Relaxed structures: P6/mmm SrAg5(11-21) on Cmcm Fe3Al2Si4(010)

2 cells of SrAg5(11-21) on 3 of Fe3Al2Si4(010), with [1-100] along [001]; the film is strained by +1.2% and +0.9% in the plane and −0.8% along its normal. The learned potential PET-MAD placed the film on the substrate, for up to three pairs of terminations. DFT then relaxed up to 6 Å on each side of the interface, with the rest of the substrate held and the rest of the film rigid, and the same atoms of each slab alone.

The interface (50 Ag, 24 Al, 36 Fe, 48 Si and 10 Sr atoms), relaxed in r2SCAN+rVV10:
168
Lattice="0 9.9613 0 -10.862 0 0 0 0 36" pbc="T T F"
Si -7.242 7.465 6.556
Si -3.621 7.465 6.556
Si 0 7.465 6.556
Al -9.053 1.132 6.703
Al -5.433 1.132 6.703
Al -1.812 1.132 6.703
Al -9.057 3.851 6.702
Al -5.436 3.851 6.702
Al -1.815 3.851 6.702
Fe -7.241 2.492 7.741
Fe -3.62 2.492 7.741
Fe 0.001 2.492 7.741
Fe -9.056 6.24 7.778
Fe -5.436 6.24 7.778
Fe -1.815 6.24 7.778
Fe -9.055 8.706 7.773
Fe -5.434 8.706 7.773
Fe -1.813 8.706 7.773
Si -7.242 0.136 8.07
Si -3.622 0.136 8.07
Si -0.001 0.136 8.07
Si -7.244 4.848 8.071
Si -3.623 4.848 8.071
Si -0.002 4.848 8.071
Si -7.242 7.475 8.874
Si -3.621 7.475 8.874
Si -0.001 7.475 8.874
Si -9.052 2.491 9.101
Si -5.431 2.491 9.101
Si -1.81 2.491 9.101
Si -9.053 5.119 9.79
Si -5.432 5.119 9.79
Si -1.811 5.119 9.79
Si -9.053 9.823 9.789
Si -5.432 9.823 9.789
Si -1.811 9.823 9.789
Fe -7.242 1.246 10.159
Fe -3.622 1.246 10.159
Fe -0.001 1.246 10.159
Fe -7.242 3.737 10.16
Fe -3.621 3.737 10.16
Fe -0.001 3.737 10.16
Fe -9.051 7.473 10.204
Fe -5.431 7.473 10.204
Fe -1.81 7.473 10.204
Al -7.242 6.062 11.281
Al -3.621 6.062 11.281
Al 0 6.062 11.281
Al -7.242 8.885 11.282
Al -3.622 8.885 11.282
Al -0.001 8.885 11.282
Si -9.053 2.492 11.427
Si -5.432 2.492 11.427
Si -1.812 2.492 11.427
Si -9.055 7.474 12.521
Si -5.43 7.472 12.52
Si -1.81 7.473 12.509
Al -7.24 1.099 12.685
Al -3.626 1.094 12.687
Al -0.003 1.097 12.68
Al -10.859 3.895 12.685
Al -7.238 3.897 12.694
Al -3.629 3.896 12.691
Fe -9.038 2.491 13.775
Fe -5.433 2.484 13.78
Fe -1.825 2.496 13.77
Fe -7.243 6.219 13.806
Fe -3.619 6.22 13.793
Fe -0.003 6.225 13.787
Fe -7.247 8.697 13.782
Fe -3.624 8.708 13.773
Fe 0 8.716 13.771
Si -9.053 0.144 14.172
Si -5.44 0.134 14.174
Si -1.811 0.152 14.182
Si -9.052 4.831 14.212
Si -5.436 4.825 14.223
Si -1.805 4.82 14.203
Si -5.437 7.442 14.893
Si -9.054 7.452 14.896
Si -1.81 7.467 14.864
Si -0.004 2.512 15.125
Si -3.619 2.527 15.212
Si -7.24 2.552 15.202
Si -3.622 9.806 15.843
Si -3.583 5.148 15.888
Si -0.017 5.172 15.896
Si -10.859 9.802 15.862
Si -7.264 9.78 15.861
Si -7.255 5.156 15.95
Fe -5.463 1.234 16.193
Fe -9.035 1.257 16.192
Fe -1.813 1.252 16.212
Fe -9.074 3.723 16.223
Fe -5.412 3.715 16.23
Fe -7.251 7.458 16.229
Fe -3.597 7.478 16.167
Fe -0.025 7.488 16.164
Fe -1.794 3.728 16.25
Al -5.455 8.785 17.228
Al -9.051 8.767 17.309
Al -1.817 8.886 17.314
Al -5.339 6.05 17.383
Si -10.792 2.388 17.47
Al -9.151 6.118 17.46
Al -1.809 6.176 17.455
Si -3.713 2.041 17.572
Si -7.218 2.16 17.589
Ag -9.362 0.748 18.891
Ag -3.124 4.122 18.902
Ag -3.764 7.868 18.89
Ag -5.834 3.985 18.967
Ag -8.578 4.143 19.017
Ag -0.398 4.411 18.961
Ag -10.848 7.951 19.019
Ag -5.314 0.529 19.105
Sr -1.577 1.183 19.703
Sr -7.047 7.372 19.745
Ag -7.427 1.935 20.341
Ag -2.003 6.388 20.263
Ag -4.444 5.384 21.147
Ag -9.835 3.043 21.328
Ag -9.739 9.805 21.428
Ag -1.705 4.01 21.515
Ag -7.118 4.397 21.495
Ag -4.316 8.538 21.463
Ag -1.524 8.731 21.584
Sr -10.011 6.368 21.707
Ag -6.953 9.639 21.682
Sr -4.575 2.027 21.765
Ag -0.842 1.605 22.791
Ag -6.241 6.733 22.814
Ag -2.812 0.022 23.905
Sr -8.243 1.682 23.905
Ag -2.812 3.342 23.905
Ag -5.527 4.173 23.905
Ag -0.096 4.173 23.905
Ag -8.243 5.003 23.905
Sr -2.812 6.663 23.905
Ag -8.243 8.323 23.905
Ag -5.527 9.153 23.905
Ag -0.096 9.153 23.905
Ag -4.763 1.681 25.088
Ag -10.194 6.662 25.088
Ag -6.74 0.045 26.267
Sr -1.314 1.683 26.264
Ag -6.74 3.324 26.269
Ag -9.466 4.152 26.273
Ag -4.035 4.195 26.271
Ag -1.309 5.025 26.267
Sr -6.745 6.664 26.264
Ag -1.309 8.305 26.269
Ag -4.035 9.133 26.273
Ag -9.466 9.176 26.271
Ag -8.682 1.683 27.502
Ag -3.251 6.663 27.502
Ag -10.698 0.05 28.643
Sr -5.13 1.681 28.601
Ag -10.696 3.318 28.646
Ag -7.972 4.184 28.637
Ag -2.537 4.167 28.637
Ag -5.267 5.03 28.643
Sr -10.561 6.661 28.601
Ag -5.265 8.299 28.646
Ag -7.968 9.147 28.637
Ag -2.541 9.164 28.637
Ag -1.898 1.684 29.501
Ag -7.329 6.665 29.501

The strained slab of P6/mmm SrAg5(11-21) alone (50 Ag and 10 Sr atoms), relaxed in r2SCAN+rVV10:
60
Lattice="0 9.9613 0 -10.862 0 0 0 0 24" pbc="T T F"
Ag -5.783 0.128 6.836
Ag -5.783 3.259 6.835
Ag -0.352 5.11 6.837
Ag -0.351 8.24 6.836
Sr -0.523 1.694 6.917
Ag -3.143 4.108 6.891
Ag -8.573 4.261 6.891
Sr -5.955 6.674 6.917
Ag -8.573 9.089 6.891
Ag -3.141 9.243 6.891
Ag -7.792 1.694 8.029
Ag -2.362 6.675 8.028
Ag -9.739 0.069 9.226
Sr -4.31 1.694 9.211
Ag -9.739 3.318 9.226
Ag -7.024 4.181 9.187
Ag -1.593 4.186 9.187
Ag -4.308 5.05 9.226
Sr -9.741 6.674 9.212
Ag -4.309 8.299 9.225
Ag -7.024 9.167 9.187
Ag -1.593 9.162 9.187
Ag -0.872 1.693 10.384
Ag -6.303 6.674 10.384
Ag -2.818 0.033 11.574
Sr -8.249 1.693 11.574
Ag -2.818 3.353 11.574
Ag -5.534 4.184 11.574
Ag -0.103 4.184 11.574
Ag -8.249 5.014 11.574
Sr -2.818 6.674 11.574
Ag -8.249 8.334 11.574
Ag -5.534 9.164 11.574
Ag -0.103 9.164 11.574
Ag -4.77 1.692 12.756
Ag -10.201 6.673 12.756
Ag -6.747 0.056 13.936
Sr -1.321 1.694 13.933
Ag -6.746 3.335 13.938
Ag -9.473 4.163 13.942
Ag -4.042 4.206 13.94
Ag -1.316 5.036 13.936
Sr -6.752 6.675 13.933
Ag -1.315 8.316 13.938
Ag -4.042 9.144 13.942
Ag -9.473 9.187 13.94
Ag -8.689 1.693 15.171
Ag -3.258 6.674 15.171
Ag -10.704 0.061 16.312
Sr -5.137 1.692 16.27
Ag -10.703 3.329 16.315
Ag -7.979 4.194 16.306
Ag -2.544 4.177 16.306
Ag -5.274 5.041 16.312
Sr -10.568 6.672 16.27
Ag -5.272 8.31 16.315
Ag -7.975 9.158 16.306
Ag -2.547 9.175 16.306
Ag -1.905 1.695 17.17
Ag -7.336 6.676 17.17

The interface (50 Ag, 24 Al, 36 Fe, 48 Si and 10 Sr atoms), relaxed in r2SCAN+rVV10:
168
Lattice="0 9.9613 0 -10.862 0 0 0 0 35.84" pbc="T T F"
Si -7.242 7.465 6.724
Si -3.621 7.465 6.724
Si 0 7.465 6.724
Al -9.053 1.132 6.871
Al -5.433 1.132 6.871
Al -1.812 1.132 6.871
Al -9.057 3.851 6.871
Al -5.436 3.851 6.871
Al -1.815 3.851 6.871
Fe -7.241 2.492 7.91
Fe -3.62 2.492 7.91
Fe 0.001 2.492 7.91
Fe -9.056 6.24 7.946
Fe -5.436 6.24 7.946
Fe -1.815 6.24 7.946
Fe -9.055 8.706 7.941
Fe -5.434 8.706 7.941
Fe -1.813 8.706 7.941
Si -7.242 0.136 8.239
Si -3.622 0.136 8.239
Si -0.001 0.136 8.239
Si -7.244 4.848 8.239
Si -3.623 4.848 8.239
Si -0.002 4.848 8.239
Si -7.242 7.475 9.042
Si -3.621 7.475 9.042
Si -0.001 7.475 9.042
Si -9.052 2.491 9.269
Si -5.431 2.491 9.269
Si -1.81 2.491 9.269
Si -9.053 5.119 9.958
Si -5.432 5.119 9.958
Si -1.811 5.119 9.958
Si -9.053 9.823 9.958
Si -5.432 9.823 9.958
Si -1.811 9.823 9.958
Fe -7.242 1.246 10.327
Fe -3.622 1.246 10.327
Fe -0.001 1.246 10.327
Fe -7.242 3.737 10.329
Fe -3.621 3.737 10.329
Fe -0.001 3.737 10.329
Fe -9.051 7.473 10.373
Fe -5.431 7.473 10.373
Fe -1.81 7.473 10.373
Al -7.242 6.062 11.449
Al -3.621 6.062 11.449
Al 0 6.062 11.449
Al -7.242 8.885 11.45
Al -3.622 8.885 11.45
Al -0.001 8.885 11.45
Si -9.053 2.492 11.596
Si -5.432 2.492 11.596
Si -1.812 2.492 11.596
Si -9.052 7.473 12.686
Si -5.43 7.47 12.689
Si -1.813 7.476 12.704
Al -7.242 1.091 12.854
Al -3.611 1.089 12.854
Al -0.013 1.092 12.85
Al -7.23 3.898 12.852
Al -3.621 3.897 12.856
Al -0.016 3.897 12.853
Fe -9.05 2.486 13.927
Fe -5.422 2.496 13.934
Fe -1.822 2.491 13.934
Fe -7.238 6.24 13.941
Fe -7.242 8.721 13.938
Fe -3.62 6.225 13.989
Fe -0.014 6.218 13.972
Fe -3.613 8.703 13.971
Fe -0.013 8.698 13.966
Si -9.072 0.137 14.343
Si -9.061 4.835 14.347
Si -5.42 0.148 14.35
Si -1.806 0.146 14.387
Si -5.409 4.828 14.39
Si -1.831 4.82 14.399
Si -1.82 7.428 15.098
Si -9.074 7.47 15.052
Si -5.414 7.487 15.062
Si -7.236 2.531 15.299
Si -3.62 2.502 15.31
Si -0.007 2.506 15.262
Si -7.238 5.181 15.994
Si -7.26 9.82 16.001
Si -0.006 5.127 16.071
Si -10.854 9.766 16.098
Si -3.612 9.778 16.075
Si -3.629 5.155 16.167
Fe -7.251 7.512 16.31
Fe -9.074 1.236 16.364
Fe -5.429 1.265 16.36
Fe -1.802 1.257 16.39
Fe -9.027 3.716 16.353
Fe -5.448 3.731 16.412
Fe -1.814 3.707 16.413
Fe -10.858 7.442 16.4
Fe -3.635 7.464 16.422
Al -9.044 6.062 17.526
Al -5.518 6.265 17.524
Al -1.789 8.746 17.502
Al -8.978 8.768 17.518
Al -5.506 8.963 17.531
Si -7.303 2.078 17.636
Si -10.761 2.435 17.588
Si -3.605 2.505 17.666
Al -1.717 5.983 17.731
Ag -7.188 4.561 18.605
Ag -2.628 0.504 19.137
Ag -5.241 1.216 19.153
Ag -1.657 3.118 19.278
Ag -9.843 4.059 19.317
Ag -7.309 7.451 19.288
Ag -10.101 7.091 19.598
Ag -4.58 8.078 19.704
Ag -1.915 7.755 19.842
Sr -10.345 0.398 19.953
Sr -4.384 4.645 19.985
Ag -7.576 2.372 20.07
Ag -1.102 5.231 20.892
Ag -6.625 9.793 20.995
Ag -0.186 2.788 21.962
Sr -8.526 5.078 22.036
Ag -5.928 7.306 22.024
Ag -8.633 8.294 21.987
Ag -5.718 2.349 22.095
Ag -3.156 6.697 22.132
Ag -2.884 3.19 22.176
Ag -0.425 7.566 22.152
Sr -3.352 9.931 22.209
Ag -8.487 1.58 22.353
Ag -10.562 0.038 23.336
Ag -5.058 4.918 23.303
Sr -7.075 0 24.489
Ag -1.644 1.66 24.489
Ag -9.79 2.49 24.489
Ag -4.359 2.49 24.489
Ag -7.075 3.321 24.489
Sr -1.644 4.981 24.489
Ag -7.075 6.641 24.489
Ag -9.79 7.471 24.489
Ag -4.359 7.471 24.489
Ag -1.644 8.301 24.489
Ag -3.596 0 25.674
Ag -9.027 4.98 25.674
Sr -0.146 0 26.837
Ag -5.592 1.64 26.835
Ag -0.161 3.345 26.836
Sr -5.577 4.981 26.837
Ag -0.161 6.621 26.835
Ag -5.592 8.326 26.836
Ag -8.307 2.491 26.879
Ag -2.875 2.493 26.877
Ag -8.306 7.474 26.877
Ag -2.876 7.472 26.879
Ag -7.516 0.002 28.081
Ag -2.085 4.982 28.081
Sr -3.95 0.002 29.12
Sr -9.381 4.983 29.12
Ag -9.548 1.562 29.222
Ag -1.326 2.398 29.183
Ag -6.763 2.591 29.184
Ag -4.119 3.428 29.22
Ag -4.117 6.543 29.222
Ag -6.757 7.379 29.183
Ag -1.333 7.571 29.184
Ag -9.55 8.408 29.22

The strained slab of P6/mmm SrAg5(11-21) alone (50 Ag and 10 Sr atoms), relaxed in r2SCAN+rVV10:
60
Lattice="0 9.9613 0 -10.862 0 0 0 0 24" pbc="T T F"
Ag -7.999 4.96 6.828
Ag -2.568 9.941 6.828
Ag -4.625 1.607 7.699
Ag -1.917 2.445 7.728
Ag -7.348 2.495 7.728
Ag -10.056 3.332 7.7
Sr -4.755 4.96 7.711
Ag -10.056 6.588 7.699
Ag -7.348 7.426 7.728
Ag -1.917 7.475 7.728
Ag -4.625 8.313 7.7
Sr -10.185 9.941 7.711
Ag -1.199 4.96 8.858
Ag -6.63 9.941 8.858
Sr -8.56 4.961 10.046
Sr -3.129 9.941 10.046
Ag -8.581 1.61 10.072
Ag -5.854 2.442 10.071
Ag -0.424 2.498 10.071
Ag -3.15 3.331 10.073
Ag -3.15 6.59 10.072
Ag -0.423 7.423 10.071
Ag -5.855 7.479 10.071
Ag -8.581 8.311 10.073
Ag -5.134 4.96 11.233
Ag -10.565 9.941 11.233
Ag -1.655 1.639 12.433
Ag -9.801 2.47 12.433
Ag -4.37 2.47 12.433
Ag -7.086 3.3 12.433
Sr -1.655 4.96 12.433
Ag -7.086 6.62 12.433
Ag -9.801 7.45 12.433
Ag -4.37 7.45 12.433
Ag -1.655 8.28 12.433
Sr -7.086 9.941 12.433
Ag -9.039 4.96 13.619
Ag -3.607 9.94 13.619
Ag -5.603 1.619 14.78
Ag -8.318 2.47 14.823
Ag -2.886 2.473 14.821
Ag -0.172 3.325 14.78
Sr -5.588 4.96 14.782
Ag -0.172 6.6 14.78
Ag -8.317 7.453 14.821
Ag -2.887 7.451 14.823
Ag -5.603 8.305 14.78
Sr -0.157 9.941 14.782
Ag -2.096 4.962 16.025
Ag -7.527 9.942 16.025
Ag -1.337 2.377 17.127
Ag -6.775 2.57 17.128
Sr -9.392 4.962 17.064
Ag -6.768 7.358 17.127
Ag -1.343 7.551 17.128
Sr -3.961 9.943 17.064
Ag -9.559 1.541 17.167
Ag -4.13 3.407 17.165
Ag -4.128 6.522 17.167
Ag -9.561 8.388 17.165

The interface (50 Ag, 24 Al, 36 Fe, 48 Si and 10 Sr atoms), relaxed in r2SCAN+rVV10:
168
Lattice="0 9.9613 0 -10.862 0 0 0 0 38.4" pbc="T T F"
Si -7.241 2.487 7.276
Si -3.62 2.487 7.276
Si 0.001 2.487 7.276
Al -9.054 1.029 8.402
Al -5.433 1.029 8.402
Al -1.813 1.029 8.402
Al -9.055 3.948 8.406
Al -5.434 3.948 8.406
Al -1.814 3.948 8.406
Si -7.242 7.466 8.434
Si -3.621 7.466 8.434
Si 0 7.466 8.434
Fe -7.245 2.491 9.612
Fe -3.624 2.491 9.612
Fe -0.003 2.491 9.612
Fe -9.055 6.251 9.656
Fe -5.434 6.251 9.656
Fe -1.814 6.251 9.656
Fe -9.053 8.695 9.652
Fe -5.433 8.695 9.652
Fe -1.812 8.695 9.652
Si -7.242 0.145 9.954
Si -3.622 0.145 9.954
Si -0.001 0.145 9.954
Si -7.245 4.836 9.955
Si -3.624 4.836 9.955
Si -0.003 4.836 9.955
Si -7.242 7.475 10.748
Si -3.621 7.475 10.748
Si 0 7.475 10.748
Si -9.054 2.492 10.921
Si -5.433 2.492 10.921
Si -1.812 2.492 10.921
Si -9.052 5.109 11.658
Si -5.431 5.109 11.658
Si -1.811 5.109 11.658
Si -9.052 9.831 11.658
Si -5.431 9.831 11.658
Si -1.81 9.831 11.658
Fe -7.242 1.252 12.032
Fe -3.622 1.252 12.032
Fe -0.001 1.252 12.032
Fe -7.242 3.729 12.032
Fe -3.621 3.729 12.032
Fe -0.001 3.729 12.032
Fe -9.051 7.472 12.075
Fe -5.431 7.472 12.075
Fe -1.81 7.472 12.075
Al -7.241 6.074 13.136
Al -3.621 6.074 13.136
Al 0 6.074 13.136
Al -7.241 8.868 13.136
Al -3.621 8.868 13.136
Al 0 8.868 13.136
Si -9.052 2.49 13.277
Si -5.431 2.49 13.277
Si -1.81 2.49 13.277
Si -9.05 7.469 14.39
Si -5.433 7.465 14.378
Si -1.811 7.478 14.36
Al -10.834 1.103 14.558
Al -7.264 1.103 14.562
Al -3.627 1.109 14.551
Al -10.828 3.88 14.558
Al -7.255 3.883 14.569
Al -3.642 3.875 14.552
Fe -1.777 2.493 15.622
Fe -10.845 6.229 15.634
Fe -3.623 6.231 15.604
Fe -10.851 8.711 15.638
Fe -3.632 8.704 15.593
Fe -9.038 2.492 15.688
Fe -5.479 2.497 15.651
Fe -7.254 6.231 15.681
Fe -7.244 8.713 15.667
Si -1.79 0.138 15.995
Si -5.454 0.162 16.025
Si -1.805 4.825 15.986
Si -9.05 0.143 16.081
Si -9.037 4.819 16.1
Si -5.45 4.84 16.053
Si -1.787 7.447 16.694
Si -5.465 7.498 16.739
Si -9.042 7.487 16.765
Si -3.615 2.51 17.131
Si -0.026 2.463 17.358
Si -7.226 2.494 17.478
Si -3.594 5.144 17.636
Si -3.619 9.799 17.592
Si -0.044 5.13 17.669
Si -0.022 9.809 17.743
Si -7.229 5.128 17.802
Si -7.22 9.83 17.764
Fe -5.345 1.239 18.038
Fe -1.882 1.192 17.984
Fe -1.84 3.757 18.015
Fe -3.605 7.471 17.95
Fe -0.015 7.476 18.042
Fe -9.07 1.208 18.061
Fe -9.086 3.748 18.118
Fe -5.372 3.795 18.06
Fe -7.246 7.493 18.125
Al -5.279 6.176 19.101
Al -1.926 8.803 19.07
Al -9.168 6.046 19.155
Al -1.862 5.973 19.215
Al -5.278 9.032 19.219
Al -9.032 8.979 19.303
Ag -3.608 2.796 19.943
Ag -0.028 4.068 20.218
Ag -8.791 2.119 20.49
Ag -5.96 1.401 20.625
Ag -3.468 7.483 20.767
Ag -0.554 7.504 20.825
Sr -0.763 1.057 20.861
Sr -6.933 4.439 21.037
Ag -6.242 7.665 21.002
Ag -8.823 7.168 21.277
Ag -2.437 4.838 21.646
Ag -8.052 9.842 21.905
Ag -4.544 3.278 22.922
Ag -4.628 6.336 23.039
Sr -4.587 9.807 23.094
Ag -7.155 2.21 23.182
Ag -1.98 7.419 23.182
Ag -10.151 8.486 23.216
Ag -9.867 1.712 23.288
Ag -1.864 2.67 23.281
Sr -10.291 5.036 23.286
Ag -7.31 7.53 23.433
Ag -1.201 0.018 24.363
Ag -6.55 4.859 24.406
Ag -3.078 1.584 25.585
Ag -5.793 2.414 25.585
Ag -0.362 2.414 25.585
Ag -8.509 3.244 25.585
Sr -3.078 4.904 25.585
Ag -8.509 6.564 25.585
Ag -5.793 7.394 25.585
Ag -0.362 7.394 25.585
Ag -3.078 8.225 25.585
Sr -8.509 9.885 25.585
Ag -10.46 4.903 26.767
Ag -5.029 9.884 26.767
Ag -7.006 1.565 27.948
Ag -1.575 3.267 27.947
Sr -7.011 4.905 27.944
Ag -1.575 6.546 27.948
Ag -7.006 8.247 27.947
Sr -1.58 9.886 27.944
Ag -9.732 2.393 27.953
Ag -4.301 2.436 27.95
Ag -9.732 7.417 27.95
Ag -4.301 7.374 27.953
Ag -3.517 4.904 29.182
Ag -8.948 9.885 29.182
Ag -0.1 1.559 30.326
Ag -8.238 2.425 30.317
Ag -2.803 2.408 30.316
Ag -5.533 3.272 30.322
Sr -10.827 4.902 30.281
Ag -5.531 6.54 30.326
Ag -8.234 7.388 30.316
Ag -2.807 7.405 30.317
Ag -0.102 8.252 30.322
Sr -5.396 9.883 30.281
Ag -7.595 4.906 31.181
Ag -2.164 9.887 31.181
